Relaxed structures from a DFT study of interstitial H near the interface of amorphous ZrO2 on amorphous Al2O3

They can include metastable forms and reference structures, such as a clean host or a free molecule. Learned potentials proposed many of the starting structures, and made any amorphous part.

A periodic cell (Al104HO316Zr80, charge +1), relaxed in HSE06:
501
Lattice="11 11 0 -11 11 0 0 0 23.5601" pbc="T T T"
Al 3.276 7.126 0.095
Al 3.276 18.131 0.085
O 0.693 4.501 0.157
Zr 0.009 6.545 0.178
O 0.696 15.503 0.16
Zr 0.013 17.548 0.176
Zr 1.089 9.456 0.398
Zr -6.388 13.235 0.436
Zr 4.611 13.231 0.431
Zr 1.09 20.461 0.387
O -1.406 3.074 0.521
O -3.911 7.231 0.515
O 7.103 7.247 0.505
O -1.406 14.073 0.533
O 3.728 5.404 0.561
O -8.722 11.145 0.584
O 2.281 11.14 0.591
O 3.728 16.408 0.555
Zr -2.891 12.78 0.818
Zr 8.105 12.788 0.802
Zr -2.981 8.889 1.047
Zr 8.034 8.895 1.048
Zr -6.54 9.977 1.047
O -0.927 8.268 1.06
Zr 4.458 9.974 1.056
O -0.923 19.269 1.06
O 1.635 7.549 1.286
O 1.638 18.557 1.272
O -6.642 7.758 1.431
O 4.354 7.752 1.445
O -2.447 10.926 1.419
O 8.549 10.938 1.416
O -3.591 4.972 1.604
O -3.594 15.984 1.607
O 0.841 1.942 1.68
O -4.708 9.789 1.739
O 6.293 9.787 1.737
O 0.848 12.943 1.683
Zr -5.671 5.77 1.898
Zr 5.326 5.763 1.913
O -6.667 12.053 1.997
O 4.334 12.05 1.998
O -6.021 14.649 2.021
O 4.98 14.651 2.008
O -0.793 5.84 2.115
O -0.79 16.844 2.115
Zr -0.017 3.802 2.17
Zr -0.01 14.806 2.175
O 0.732 9.807 2.388
O 0.732 20.811 2.38
O -4.053 12.607 2.599
O 6.949 12.621 2.591
O 3.3 9.845 2.71
O -7.702 9.853 2.692
Zr -8.944 11.577 2.765
Zr 2.067 11.582 2.766
O 1.58 4.309 3.109
Zr -0.374 8.055 3.064
O -2.519 8.928 3.105
O 8.481 8.941 3.108
O 1.583 15.318 3.11
Zr -0.357 19.053 3.065
Zr 2.972 18.916 3.247
Zr 2.961 7.906 3.26
Zr -2.729 5.334 3.4
O 3.911 6.115 3.386
O -4.355 6.69 3.384
O 6.642 6.692 3.387
Zr -3.584 10.763 3.402
Zr 7.409 10.774 3.381
Zr -2.722 16.344 3.4
O 3.922 17.125 3.376
O -1.532 3.585 3.569
Zr -5.834 13.364 3.603
Zr 5.168 13.383 3.6
O -1.531 14.595 3.57
O 1.234 7.08 3.931
O 1.253 18.073 3.906
O -7.721 12.573 4.118
O 3.284 12.584 4.115
O -1.969 11.71 4.209
O 9.011 11.687 4.246
O -4.055 14.934 4.22
O 6.944 14.932 4.226
O -1.614 6.95 4.391
O -1.607 17.959 4.387
O -4.925 9.597 4.464
O 6.093 9.61 4.478
O -10.035 11.718 4.469
O 0.972 11.732 4.464
Zr 2.666 4.948 4.614
Zr 2.664 15.982 4.614
O -6.587 14.893 4.719
O 4.407 14.911 4.703
Zr -3.537 7.952 4.873
Zr 7.471 7.954 4.877
O -0.106 8.961 4.961
Zr -2.666 13.494 5.012
Zr 8.336 13.49 5.024
O -0.077 19.959 4.958
O -7.526 8.404 5.129
O 3.477 8.372 5.152
O -4.552 12.493 5.179
O 6.44 12.504 5.181
Zr -0.611 10.829 5.514
Zr 10.394 10.816 5.542
O 1.806 3.386 5.674
O -3.477 5.991 5.714
O -2.51 9.633 5.663
O 8.536 9.575 5.706
O 1.826 14.4 5.667
O -3.467 16.993 5.712
Zr -8.682 12.397 5.965
Zr 2.326 12.405 5.96
Zr -5.136 15.736 5.989
Zr 5.834 15.755 5.99
Zr -0.068 7.146 6.053
Zr -6.219 9.467 6.145
Zr 4.789 9.458 6.146
Zr -0.079 18.16 6.071
O 1.635 5.911 6.166
O 1.621 16.937 6.161
O -0.98 1.928 6.28
O -0.757 5.178 6.309
O -6.872 11.431 6.328
O 4.134 11.416 6.303
O -0.991 12.929 6.264
O -0.767 16.183 6.296
O 4.196 5.898 6.472
O 4.173 16.91 6.462
O -4.499 8.339 6.648
O -3.237 3.483 6.697
O 6.501 8.334 6.652
O -3.256 14.493 6.687
O -9.729 10.874 6.785
O 1.281 10.87 6.766
Zr 0.774 4.139 7.248
O -6.096 14.286 7.218
O 4.891 14.27 7.196
Zr 0.767 15.144 7.224
O 1.139 8.091 7.427
Zr 5.747 12.423 7.424
O 1.122 19.108 7.448
Zr -2.481 5.259 7.511
Zr -5.249 12.434 7.455
Zr -2.468 16.257 7.524
Zr 2.923 6.902 7.629
O -1.572 7.3 7.646
Zr -3.191 9.725 7.567
Zr 7.814 9.715 7.582
O -1.08 10.465 7.573
O 9.924 10.475 7.61
O 7.781 11.816 7.636
O -3.216 11.827 7.655
Zr 2.897 17.914 7.67
O -1.566 18.289 7.669
O 1.615 2.336 7.937
O -5.175 10.376 7.923
O 5.821 10.367 7.923
O 1.583 13.324 7.916
O -4.555 5.289 7.965
O -7.217 8.748 7.96
O 3.789 8.729 7.976
O -4.534 16.309 7.975
Zr -1.426 12.614 8.243
Zr -1.439 1.618 8.252
O -0.951 3.734 8.431
Zr 0.738 9.874 8.421
O -0.957 14.731 8.41
O 1.576 16.467 8.54
Zr 0.749 20.885 8.463
O 1.608 5.482 8.565
O 3.995 11.999 8.903
O -6.956 12.032 8.953
Zr 5.129 15.233 9.026
Zr -5.847 15.258 9.037
O -4.802 13.45 9.229
O 6.175 13.421 9.211
O 4.11 17.067 9.441
O 0.018 0.758 9.531
O -2.399 5.586 9.537
O 4.112 6.086 9.497
O 8.376 9.243 9.477
O -2.624 9.256 9.465
Zr -6.666 10.054 9.538
Zr 4.34 10.051 9.536
O 0.013 11.723 9.51
O -2.36 16.576 9.557
O 3.273 3.65 9.79
O 2.197 10.387 9.804
O -8.787 10.452 9.797
Zr -8.725 12.781 9.799
Zr 2.289 12.805 9.773
O 3.242 14.648 9.763
Zr -1.533 7.446 9.883
Zr -1.506 18.439 9.903
O 0.081 8.698 10.008
O 0.074 19.722 10.048
O -2.041 2.186 10.126
O -2.013 13.187 10.114
O -5.221 8.522 10.172
O 5.778 8.5 10.214
O 2.312 18.419 10.301
Zr 2.202 5.315 10.484
O 2.308 7.377 10.483
Zr 2.166 16.35 10.478
O 0.868 3.758 10.649
Zr -1.396 4.077 10.608
O 0.862 14.739 10.64
Zr -1.34 15.063 10.597
O -5.15 10.966 10.701
O 5.872 10.96 10.667
O -0.407 6.066 11.076
Zr -6.523 7.3 11.086
Zr -5.407 12.899 11.088
Zr 5.64 12.895 11.096
O 5.615 15.043 11.061
O -5.368 15.058 11.08
O -0.324 17.076 11.084
Zr 4.469 7.319 11.151
Zr -3.696 9.622 11.179
Zr 7.314 9.616 11.188
O -7.329 9.142 11.447
Zr -0.79 11.878 11.448
Zr -0.79 0.891 11.471
Zr 1.569 9.048 11.503
O 3.69 9.175 11.47
O -7.308 12.627 11.484
O 3.735 12.606 11.458
O -2.538 7.855 11.581
O -2.536 18.835 11.583
Zr 1.57 19.96 11.573
O 1.325 12.449 11.729
O 1.29 1.476 11.77
O -2.737 11.325 11.911
O 8.25 11.334 11.931
O -2.755 4.476 12.131
O -2.68 15.474 12.124
O -4.832 6.571 12.195
O 3.264 16.926 12.197
O -0.806 2.789 12.255
Al -4.475 4.842 12.274
O 6.176 6.543 12.251
O -0.034 10.138 12.272
O -0.785 13.741 12.253
Al -4.388 15.823 12.251
O -0.028 21.135 12.286
Al 0.891 3.231 12.375
O 3.289 5.941 12.379
Al 0.916 14.185 12.362
Al -0.316 6.307 12.827
Al -8.276 12.243 12.939
Al 2.754 12.227 12.912
O -4.522 13.068 12.909
O 6.479 13.098 12.927
Al -0.196 17.285 12.856
O 0.968 7.558 13.023
O 1.15 18.472 13.011
Al -3.455 7.357 13.1
O -4.024 9.104 13.145
Al -3.412 18.343 13.116
O 0.715 4.882 13.209
O 7.002 9.089 13.153
O 0.711 15.793 13.21
O -8.884 10.484 13.419
O 2.12 10.464 13.4
Al -2.875 12.31 13.498
Al 8.118 12.341 13.511
O 2.211 2.94 13.554
O 2.226 13.892 13.552
H 4.392 5.601 13.735
O -1.934 6.326 13.688
Al 2.396 6.752 13.73
O -1.858 17.314 13.687
O 4.243 11.644 13.838
O -6.767 11.663 13.844
O -1.166 11.74 13.845
O 9.843 11.78 13.833
Al 2.761 17.588 13.806
O -4.388 4.63 14.037
O -4.306 15.574 14.014
Al -2.608 4.559 14.135
O -7.446 8.195 14.14
Al -10.675 10.685 14.059
Al 0.321 10.667 14.055
Al -2.515 15.541 14.117
O 3.499 8.127 14.156
O -2.351 2.831 14.447
Al -7.416 10.024 14.442
Al 3.582 10.009 14.43
Al -5.348 12.492 14.387
Al 5.628 12.532 14.398
O -2.34 13.802 14.432
O 4.553 5.736 14.694
O -3.953 11.427 14.697
O 7.031 11.457 14.705
O 4.39 16.873 14.656
Al -4.138 9.65 14.832
Al 6.864 9.687 14.816
Al 1.524 15.076 14.845
Al 1.549 4.103 14.856
O 6.786 7.306 14.897
O -4.227 7.355 14.901
O 0.86 1.201 15.09
Al -0.773 2.133 15.086
O 0.856 12.182 15.079
Al -0.775 13.104 15.083
O 2.032 5.849 15.242
Al -6.098 7.542 15.185
Al 4.918 7.552 15.163
Al 5.398 15.619 15.303
O 1.958 16.819 15.251
O -5.817 9.497 15.432
O 5.178 9.451 15.352
O -0.177 9.632 15.399
Al -5.379 15.499 15.38
O -0.2 20.646 15.393
O -0.158 3.849 15.469
O -0.184 14.832 15.472
O -5.689 13.748 15.606
O 5.221 13.819 15.553
O -2.765 9.168 15.838
O 8.216 9.173 15.829
O -2.576 5.21 15.965
O -7.921 10.803 15.971
O 3.063 10.773 15.961
O -2.574 16.187 15.969
Al -2.795 7.301 16.08
Al -2.801 18.307 16.089
O 2.401 3.189 16.176
Al -8.812 12.334 16.235
Al 2.177 12.32 16.23
O 2.369 14.17 16.177
O -1.017 7.075 16.383
O -1.03 18.078 16.383
Al -1.681 10.414 16.55
Al 9.31 10.419 16.54
O -1.364 12.214 16.501
O 9.613 12.221 16.484
Al -0.761 5.187 16.611
Al -0.764 16.183 16.607
Al 0.055 8.454 16.695
Al 0.044 19.458 16.684
O -6.696 7.345 16.844
O 4.342 7.281 16.804
Al 2.284 6.248 17.004
Al 2.25 17.241 16.993
O -5.102 15.871 17.096
O 5.83 15.878 17.06
Al -6.669 10.288 17.202
Al 4.301 10.338 17.221
O 1.632 7.913 17.35
Al 5.492 13.423 17.326
O 1.608 18.91 17.343
O 5.285 11.745 17.448
Al -5.471 13.354 17.395
Al -3.379 4.674 17.506
O 0.729 5.492 17.522
O 7.237 13.858 17.523
Al -3.315 15.646 17.547
O 0.699 16.494 17.542
O -5.681 11.685 17.564
O -3.739 13.834 17.575
O -3.654 7.123 17.662
Al 8.487 12.655 17.738
O -3.644 18.14 17.673
O -0.645 9.698 17.819
O -2.972 10.975 17.82
O 8.004 10.975 17.8
Al -2.468 12.648 17.771
O -0.659 20.704 17.811
O -8.522 12.537 17.94
O 2.457 12.52 17.94
Al 2.535 3.376 17.972
Al -5.399 7.594 17.989
Al 5.611 7.601 17.978
Al 2.509 14.366 17.971
O -1.419 4.381 18.113
O 3.198 5.16 18.079
O 5.521 9.333 18.142
O -1.441 15.364 18.112
O 3.165 16.157 18.07
O -5.479 9.31 18.186
O -8.05 10.059 18.402
O 2.948 10.063 18.418
O -6.591 14.149 18.592
O 4.38 14.151 18.584
Al 4.87 15.963 18.636
Al 4.905 4.96 18.651
Al 2.104 8.647 18.902
Al 6.863 10.229 18.876
Al -4.157 10.252 18.87
Al 2.108 19.644 18.887
O 1.153 3.537 19.136
O 1.13 14.53 19.137
Al 0.135 5.033 19.21
O -3.406 5.105 19.249
Al 0.13 16.042 19.225
O -1.907 2.052 19.313
O -3.394 16.105 19.281
O -5.717 6.565 19.353
O 5.3 6.579 19.35
Al -0.339 10.366 19.436
O -1.87 13.046 19.35
Al -0.33 21.376 19.422
Al -3.014 6.952 19.452
Al -8.345 11.497 19.453
Al 2.636 11.5 19.469
Al -3.012 17.947 19.465
O -1.286 6.845 19.668
O -3.375 8.845 19.672
O 7.622 8.835 19.682
O -10.171 11.634 19.744
O -1.282 17.838 19.672
Al -2.212 3.828 19.773
O 0.817 11.627 19.759
Al -2.207 14.821 19.805
O 0.649 19.977 19.843
O 0.649 8.972 19.856
O 1.105 6.225 20.172
O 3.021 7.91 20.183
O 1.107 17.229 20.175
O 3.017 18.914 20.18
O -4.334 11.412 20.284
O 6.656 11.406 20.266
Al 0.967 2.308 20.397
Al 0.947 13.307 20.403
O -8.28 12.995 20.472
O 2.704 12.999 20.475
O -5.696 15.434 20.46
O 5.302 15.423 20.454
Al -0.018 7.531 20.616
O -1.583 10.77 20.587
O 9.417 10.784 20.567
Al -7.06 14.212 20.605
Al 3.934 14.208 20.596
Al -0.011 18.539 20.612
O -0.765 4.21 20.74
Al -2.772 12.258 20.725
Al 8.219 12.268 20.703
O -7.287 10.627 20.762
O 3.704 10.625 20.771
O -0.76 15.217 20.755
Al 2.667 6.301 21.026
O 7.792 14.027 21.041
Al 2.671 17.304 21.022
O -3.206 14.019 21.057
Al -5.31 6.074 21.173
Al 5.694 6.079 21.184
O -3.77 6.963 21.16
O -3.764 17.962 21.176
O 2.948 4.52 21.366
Al -3.788 8.702 21.379
Al 7.212 8.699 21.394
Al -7.069 8.873 21.392
Al 3.929 8.871 21.402
Al 5.233 11.273 21.449
O 2.947 15.52 21.361
Al -5.763 11.273 21.451
O -5.971 13.224 21.616
O 5.025 13.214 21.605
O -5.372 9.362 21.699
O 5.627 9.362 21.694
Al 6.341 14.452 21.84
O -6.705 6.944 21.94
O 4.295 6.945 21.946
Al -4.652 14.452 21.859
O 0.424 2.401 22.11
O 0.415 13.397 22.119
O 0.034 8.037 22.32
Al -1.514 10.615 22.337
Al 9.487 10.629 22.317
O 0.037 19.042 22.317
O -2.572 12.003 22.501
O 8.421 12.01 22.483
Al -0.684 3.841 22.559
O -4.635 5.062 22.582
O -2.645 9.283 22.596
O 8.362 9.295 22.592
Al -0.683 14.841 22.575
O -4.635 16.064 22.592
O 1.925 6.343 22.681
O 1.925 17.342 22.677
O -1.613 5.484 22.957
O -1.612 16.483 22.963
Al 2.462 4.541 23.135
O -7.91 8.923 23.057
O 3.09 8.919 23.068
O 0.02 10.931 23.092
Al 2.464 15.542 23.13
O 0.017 21.937 23.083
O -5.95 11.345 23.23
O 5.049 11.338 23.23
Al 1.239 1.535 23.508
O 2.74 2.772 23.458
Al -3.282 5.684 23.531
Al 1.239 12.532 23.512
O -4.449 13.69 23.521
O 6.544 13.69 23.505
O 2.74 13.77 23.454
Al -3.281 16.692 23.535

A periodic cell (Al104HO316Zr80, net moment 1 μB), relaxed in HSE06:
501
Lattice="11 11 0 -11 11 0 0 0 23.5601" pbc="T T T"
Al 3.274 7.13 0.098
Al 3.276 18.134 0.096
O 0.697 4.504 0.158
Zr 0.015 6.55 0.183
O 0.702 15.506 0.156
Zr 0.016 17.553 0.173
Zr 1.094 9.461 0.396
Zr -6.377 13.229 0.413
Zr 4.614 13.223 0.435
Zr 1.102 20.465 0.387
O -1.404 3.08 0.528
O -3.899 7.264 0.492
O 7.113 7.254 0.481
O -1.394 14.077 0.526
O 3.734 5.404 0.555
O -8.717 11.148 0.578
O 2.292 11.141 0.592
O 3.726 16.411 0.564
Zr -2.877 12.772 0.801
Zr 8.112 12.79 0.81
O -0.918 8.273 1.064
Zr -2.969 8.919 1.065
Zr 8.037 8.897 1.057
Zr -6.52 9.977 1.055
Zr 4.462 9.968 1.063
O -0.917 19.273 1.06
O 1.656 7.559 1.27
O 1.64 18.562 1.275
O -6.632 7.757 1.439
O 4.366 7.752 1.441
O -2.41 10.926 1.386
O 8.558 10.941 1.422
O -3.592 4.996 1.596
O -3.583 15.989 1.592
O 0.849 1.946 1.679
O 6.299 9.791 1.74
O 0.858 12.945 1.681
O -4.696 9.811 1.762
Zr 5.338 5.749 1.891
Zr -5.669 5.766 1.903
O -6.664 12.045 1.976
O 4.335 12.043 2.003
O -6.009 14.631 1.998
O 4.984 14.649 2.009
O -0.788 5.84 2.113
O -0.781 16.847 2.108
Zr -0.001 3.811 2.177
Zr 0.005 14.808 2.164
O 0.728 9.829 2.379
O 0.734 20.824 2.376
O -4.048 12.587 2.541
O 6.948 12.619 2.586
O -7.701 9.849 2.688
O 3.302 9.835 2.724
Zr -8.941 11.574 2.762
Zr 2.076 11.582 2.768
O 1.599 4.314 3.104
Zr -0.374 8.082 3.069
O -2.515 8.945 3.119
O 8.491 8.948 3.109
O 1.592 15.321 3.115
Zr -0.34 19.058 3.061
Zr 2.981 7.89 3.264
Zr 2.995 18.92 3.27
Zr -2.718 5.344 3.39
O 3.93 6.09 3.365
O -4.347 6.698 3.382
O 6.657 6.697 3.362
Zr 7.42 10.783 3.394
Zr -2.706 16.349 3.39
O 3.936 17.125 3.389
Zr -3.576 10.784 3.462
O -1.523 3.594 3.57
Zr -5.804 13.319 3.565
Zr 5.171 13.38 3.604
O -1.505 14.605 3.562
O 1.234 7.132 3.894
O 1.27 18.085 3.909
O -7.685 12.51 4.121
O 3.285 12.597 4.114
O -1.904 11.726 4.155
O 9.023 11.706 4.247
O -4.034 14.91 4.184
O 6.955 14.941 4.221
O -1.617 6.955 4.385
O -1.587 17.967 4.376
O -4.939 9.567 4.467
O 6.094 9.605 4.465
O -10.03 11.726 4.464
O 0.991 11.723 4.474
Zr 2.731 4.905 4.615
Zr 2.672 15.978 4.623
O -6.549 14.819 4.697
O 4.419 14.913 4.705
Zr -3.537 7.957 4.871
Zr 7.481 7.953 4.863
O -0.129 8.96 4.98
Zr -2.627 13.485 4.985
Zr 8.344 13.507 5.028
O -0.072 19.968 4.955
O -4.461 12.395 5.059
O 3.488 8.32 5.177
O -7.515 8.414 5.152
O 6.451 12.503 5.167
Zr -0.601 10.834 5.521
Zr 10.404 10.825 5.538
O -2.543 9.706 5.641
O 1.841 3.349 5.656
O -3.486 6.005 5.722
O 8.533 9.592 5.69
O 1.839 14.401 5.683
O -3.435 16.973 5.656
Zr -5.097 15.704 5.938
Zr -8.656 12.373 5.965
Zr 2.33 12.398 5.97
Zr 5.844 15.754 5.995
O 1.618 5.888 6.075
Zr -0.076 7.137 6.055
Zr 4.799 9.46 6.138
Zr -0.07 18.168 6.072
Zr -6.194 9.47 6.17
O 1.632 16.944 6.164
O -0.962 1.959 6.283
O -0.787 5.169 6.289
O 4.191 5.837 6.325
O 4.14 11.415 6.281
O -0.994 12.911 6.263
O -0.75 16.184 6.288
O -6.836 11.441 6.376
O 4.181 16.911 6.473
O 6.514 8.321 6.635
O -3.249 3.494 6.695
O -4.474 8.346 6.663
O -3.251 14.486 6.652
O -9.717 10.855 6.768
O 1.284 10.869 6.784
Zr 0.738 4.103 7.186
O -6.045 14.277 7.205
O 4.889 14.271 7.193
Zr 0.776 15.15 7.237
O 1.146 8.078 7.406
Zr 5.746 12.424 7.43
Zr -2.485 5.276 7.522
Zr 2.954 6.888 7.505
Zr -2.452 16.251 7.506
O 1.129 19.114 7.45
O -1.574 7.311 7.636
Zr -3.165 9.725 7.581
Zr 7.817 9.715 7.572
O -1.07 10.45 7.578
O 9.93 10.483 7.599
O 7.783 11.821 7.626
Zr -5.234 12.433 7.551
O -3.205 11.831 7.705
Zr 2.904 17.922 7.673
O -1.563 18.288 7.652
O 1.614 2.307 7.928
O 3.781 8.729 7.933
O 5.829 10.363 7.886
O 1.554 13.321 7.926
O -4.518 16.339 7.908
O -4.553 5.29 7.977
O -7.204 8.749 7.977
O -5.151 10.364 7.961
Zr -1.447 1.627 8.258
Zr -1.392 12.601 8.256
O -0.959 3.735 8.431
O 1.529 5.486 8.447
Zr 0.759 9.842 8.444
O -0.963 14.734 8.401
O 1.581 16.479 8.545
Zr 0.752 20.898 8.465
O 3.994 12.002 8.87
O -6.865 12.068 9.024
Zr 5.121 15.231 9.028
Zr -5.829 15.309 8.995
O 4.063 6.128 9.247
O 6.172 13.428 9.209
O -4.746 13.521 9.255
O 0.007 0.758 9.533
O -2.379 5.602 9.544
O 8.378 9.249 9.471
O -2.604 9.261 9.486
Zr 4.344 10.028 9.523
O 0.021 11.692 9.523
O -2.367 16.578 9.541
O 4.114 17.072 9.454
Zr -6.654 10.061 9.561
O 3.317 3.63 9.68
O 2.214 10.391 9.787
O -8.769 10.502 9.76
Zr -8.756 12.806 9.815
Zr 2.302 12.768 9.761
O 3.233 14.643 9.758
Zr -1.509 7.446 9.929
Zr -1.518 18.444 9.909
O 0.133 8.653 10.036
O 0.077 19.726 10.044
O -2.06 2.19 10.114
O -1.986 13.18 10.114
O -5.223 8.538 10.194
O 5.769 8.513 10.161
Zr 2.249 5.312 10.312
O 2.304 18.412 10.32
Zr 2.173 16.343 10.482
O 0.918 3.716 10.637
Zr -1.38 4.082 10.613
O 2.329 7.313 10.625
O 5.882 10.981 10.617
O 0.841 14.765 10.647
Zr -1.361 15.063 10.607
O -5.163 10.984 10.761
O -0.409 6.057 11.128
Zr -6.527 7.305 11.098
Zr 4.456 7.265 11.111
Zr -5.464 12.93 11.056
Zr 5.657 12.897 11.103
O 5.614 15.047 11.061
O -5.472 15.138 11.088
O -0.36 17.088 11.1
Zr -3.69 9.636 11.193
Zr 7.271 9.6 11.171
O -7.349 9.151 11.441
O 3.714 9.192 11.416
Zr -0.815 0.878 11.467
Zr -0.773 11.86 11.462
O 3.748 12.604 11.45
O -7.357 12.689 11.499
O -2.537 7.871 11.599
Zr 1.626 8.98 11.599
O -2.555 18.841 11.581
Zr 1.552 19.947 11.594
O 1.332 12.459 11.722
O 1.265 1.452 11.79
O -2.731 11.334 11.91
O 8.228 11.335 11.927
O -2.753 4.481 12.123
O -2.73 15.461 12.114
O -0.815 2.77 12.221
O -4.829 6.582 12.196
O 6.162 6.564 12.224
O 3.266 16.925 12.208
Al -4.469 4.851 12.268
O -0.016 10.12 12.297
O -0.79 13.738 12.255
Al -4.432 15.841 12.26
O -0.048 21.118 12.292
Al 0.889 3.229 12.372
O 3.167 5.699 12.427
Al 0.908 14.19 12.359
H 3.716 4.992 12.781
Al -0.241 6.281 12.888
Al 2.762 12.236 12.905
O -4.555 13.106 12.871
O 6.477 13.109 12.937
Al -0.215 17.282 12.869
Al -8.3 12.246 12.954
O 1.139 18.469 13.021
Al -3.445 7.362 13.116
O 1.11 7.461 13.11
Al -3.444 18.354 13.117
O -4.024 9.113 13.157
O 6.977 9.105 13.154
O 0.699 15.794 13.218
O 0.601 4.776 13.299
O -8.897 10.473 13.413
O 2.129 10.486 13.408
Al -2.892 12.345 13.474
Al 8.113 12.344 13.505
O 2.219 13.895 13.55
O 2.215 2.945 13.563
O -1.916 6.335 13.698
O -1.886 17.313 13.681
O -6.786 11.673 13.847
O 4.249 11.663 13.844
O -1.177 11.755 13.84
O 9.832 11.777 13.834
Al 2.77 17.586 13.818
Al 2.615 6.679 13.913
O -4.379 4.646 14.031
O -4.367 15.638 14.026
Al -2.595 4.573 14.124
O -7.442 8.197 14.135
Al 0.319 10.682 14.066
Al -2.58 15.564 14.134
Al 0.312 21.685 14.056
O 3.53 8.202 14.169
O -2.345 2.841 14.432
Al -7.427 10.027 14.438
Al 3.588 10.038 14.448
Al 5.633 12.544 14.414
Al -5.381 12.552 14.37
O -2.362 13.827 14.421
O 4.382 5.869 14.687
O -3.981 11.478 14.672
O 7.037 11.468 14.71
O 4.388 16.887 14.672
Al -4.147 9.706 14.825
Al 6.856 9.696 14.825
Al 1.513 15.074 14.846
Al 1.486 4.074 14.884
O -4.228 7.341 14.905
O 6.781 7.329 14.905
O 0.851 1.203 15.083
Al -0.791 2.127 15.099
O 0.839 12.194 15.093
Al -0.796 13.119 15.077
Al 4.91 7.542 15.193
Al -6.087 7.559 15.19
O 1.922 5.818 15.32
Al -5.566 15.64 15.313
Al 5.415 15.641 15.302
O 1.95 16.819 15.254
O -5.82 9.513 15.424
O 5.184 9.501 15.417
O -0.193 9.644 15.403
O -0.204 20.65 15.396
O -5.763 13.846 15.533
O 5.226 13.848 15.548
O -0.191 14.833 15.481
O -0.187 3.809 15.562
O -2.783 9.188 15.825
O 8.214 9.181 15.834
O -2.587 5.212 15.974
O -7.966 10.771 15.966
O 3.044 10.783 15.968
O -2.585 16.207 15.969
Al -2.808 7.313 16.083
Al -2.808 18.316 16.092
O 2.376 3.176 16.195
Al -8.825 12.32 16.242
Al 2.171 12.326 16.235
O 2.366 14.178 16.179
O -1.035 7.084 16.395
O -1.033 18.084 16.383
Al -1.688 10.422 16.54
Al 9.304 10.419 16.547
O -1.404 12.222 16.483
O 9.597 12.215 16.49
Al -0.793 5.181 16.638
Al -0.782 16.181 16.611
Al 0.04 8.459 16.695
Al 0.042 19.462 16.683
O -6.666 7.389 16.854
O 4.345 7.384 16.86
Al 2.219 17.233 16.995
Al 2.195 6.227 17.052
O -5.157 15.885 17.071
O 5.835 15.89 17.065
Al -6.662 10.306 17.175
Al 4.337 10.313 17.185
Al -5.521 13.431 17.308
Al 5.478 13.436 17.319
O 1.608 18.91 17.34
O 1.607 7.913 17.359
O -5.752 11.763 17.398
O 5.258 11.765 17.396
Al -3.378 4.659 17.514
O -3.774 13.848 17.531
O 7.224 13.851 17.537
Al -3.369 15.652 17.513
O 0.683 16.494 17.547
O 0.661 5.503 17.591
O -3.648 7.155 17.678
Al -2.52 12.651 17.745
O -3.645 18.155 17.682
O -0.66 9.708 17.818
O -2.992 10.97 17.815
O 8.008 10.971 17.823
Al 8.48 12.654 17.752
O -0.659 20.704 17.815
O 2.444 12.533 17.945
Al 2.504 3.364 17.989
Al -5.385 7.636 18.006
Al 5.62 7.639 18.012
O -8.565 12.524 17.952
Al 2.507 14.375 17.972
O -1.47 4.36 18.123
O 3.157 5.174 18.102
O -1.451 15.359 18.106
O 3.164 16.176 18.066
O -5.452 9.365 18.196
O 5.547 9.368 18.201
O -8.029 10.056 18.404
O 2.969 10.065 18.407
Al 4.875 4.984 18.636
O -6.625 14.165 18.579
O 4.374 14.169 18.584
Al 4.871 15.987 18.631
Al 2.118 8.656 18.893
Al -4.095 10.212 18.915
Al 6.904 10.215 18.923
Al 2.119 19.644 18.881
O 1.135 14.541 19.145
O 1.124 3.535 19.159
Al 0.113 16.044 19.231
O -1.91 2.047 19.327
Al 0.099 5.041 19.262
O -3.428 5.108 19.259
O -1.902 13.043 19.317
O -3.41 16.103 19.254
O -5.712 6.588 19.36
O 5.297 6.587 19.363
Al -0.33 10.373 19.43
Al -0.331 21.367 19.429
Al -3.007 6.935 19.464
Al -8.345 11.488 19.456
Al 2.652 11.499 19.455
Al -3.003 17.931 19.464
O -1.276 6.814 19.683
O -3.341 8.818 19.71
O 7.66 8.818 19.712
O -1.271 17.809 19.669
Al -2.235 3.823 19.781
O 0.65 8.972 19.844
O -10.168 11.615 19.771
O 0.829 11.627 19.76
Al -2.218 14.818 19.774
O 0.652 19.965 19.833
O 1.102 6.22 20.201
O 3.017 7.912 20.185
O 1.109 17.218 20.183
O 3.016 18.912 20.183
O -4.33 11.405 20.276
O 6.667 11.406 20.285
Al 0.969 2.293 20.406
Al 0.965 13.306 20.401
O -5.695 15.431 20.449
O -8.277 12.992 20.469
O 2.718 12.996 20.472
O 5.299 15.433 20.454
Al -0.01 7.537 20.62
O -1.579 10.777 20.575
O 9.419 10.779 20.573
Al -7.057 14.212 20.588
Al 3.939 14.212 20.591
Al -0.006 18.531 20.608
Al -2.77 12.266 20.709
Al 8.223 12.27 20.718
O -0.777 15.206 20.745
O -0.797 4.216 20.757
O -7.285 10.621 20.769
O 3.711 10.623 20.772
Al 2.672 6.301 21.029
O -3.212 14.023 21.037
O 7.777 14.023 21.047
Al 2.671 17.303 21.027
Al -5.311 6.074 21.177
Al 5.69 6.073 21.178
O -3.759 6.94 21.181
O -3.755 17.939 21.18
O 2.955 4.518 21.363
Al -3.776 8.675 21.417
Al 7.222 8.674 21.418
Al -7.064 8.867 21.396
Al 3.935 8.868 21.4
Al -5.757 11.266 21.443
O 2.95 15.52 21.366
Al 5.237 11.268 21.453
O -5.971 13.218 21.603
O 5.023 13.218 21.61
O -5.363 9.351 21.688
O 5.637 9.352 21.69
Al -4.653 14.451 21.845
O -6.704 6.945 21.945
O 4.297 6.945 21.945
Al 6.335 14.454 21.854
O 0.423 2.406 22.113
O 0.43 13.405 22.114
O 0.043 8.046 22.323
Al -1.505 10.624 22.329
Al 9.493 10.626 22.323
O 0.036 19.042 22.31
O -2.56 12.013 22.479
O 8.436 12.013 22.492
Al -0.687 3.847 22.57
O -4.647 5.062 22.596
O -2.628 9.291 22.6
O 8.369 9.296 22.602
Al -0.68 14.842 22.565
O -4.644 16.058 22.592
O 1.93 6.34 22.684
O 1.929 17.346 22.681
O -1.61 5.495 22.964
O -1.605 16.486 22.953
Al 2.467 4.541 23.131
O -7.901 8.922 23.062
O 3.101 8.923 23.066
O 0.037 10.941 23.075
Al 2.47 15.543 23.133
O 0.024 21.937 23.081
O -5.934 11.333 23.22
O 5.055 11.331 23.233
Al 1.245 1.54 23.509
O 2.746 2.771 23.451
Al -3.285 5.711 23.519
Al 1.245 12.53 23.508
O -4.441 13.683 23.498
O 6.547 13.685 23.511
O 2.747 13.771 23.458
Al -3.277 16.695 23.516
